Relaxed crystal structures

Ni2AlSi3 (I-42d), relaxed in r2SCAN:
{"group": "I-42d", "cell": {"a": 5.406, "c": 10.875}, "sites": [["Ni", "8d", 0.2628, 0.25, 0.125], ["Al", "4a", 0, 0, 0], ["Si", "4b", 0, 0, 0.5], ["Si", "8c", 0, 0, 0.2474]]}
